Relaxed crystal structures

AcRhO3 (Pm-3m), relaxed in r2SCAN:
{"group": "Pm-3m", "cell": {"a": 4.015}, "sites": [["Ac", "1a", 0, 0, 0], ["Rh", "1b", 0.5, 0.5, 0.5], ["O", "3c", 0, 0.5, 0.5]]}

AcCoO3 (Pm-3m), relaxed in r2SCAN:
{"group": "Pm-3m", "cell": {"a": 3.899}, "sites": [["Ac", "1a", 0, 0, 0], ["Co", "1b", 0.5, 0.5, 0.5], ["O", "3c", 0, 0.5, 0.5]]}

AcNiO3 (Pm-3m), no spin, relaxed in r2SCAN:
{"group": "Pm-3m", "cell": {"a": 3.88}, "sites": [["Ac", "1a", 0, 0, 0], ["Ni", "1b", 0.5, 0.5, 0.5], ["O", "3c", 0, 0.5, 0.5]]}

RbPoO3 (Pm-3m), relaxed in r2SCAN:
{"group": "Pm-3m", "cell": {"a": 4.272}, "sites": [["Rb", "1a", 0, 0, 0], ["Po", "1b", 0.5, 0.5, 0.5], ["O", "3c", 0, 0.5, 0.5]]}

AcNiO3 (Pm-3m), relaxed in r2SCAN+U:
{"group": "Pm-3m", "cell": {"a": 3.906}, "sites": [["Ac", "1a", 0, 0, 0], ["Ni", "1b", 0.5, 0.5, 0.5], ["O", "3c", 0, 0.5, 0.5]]}
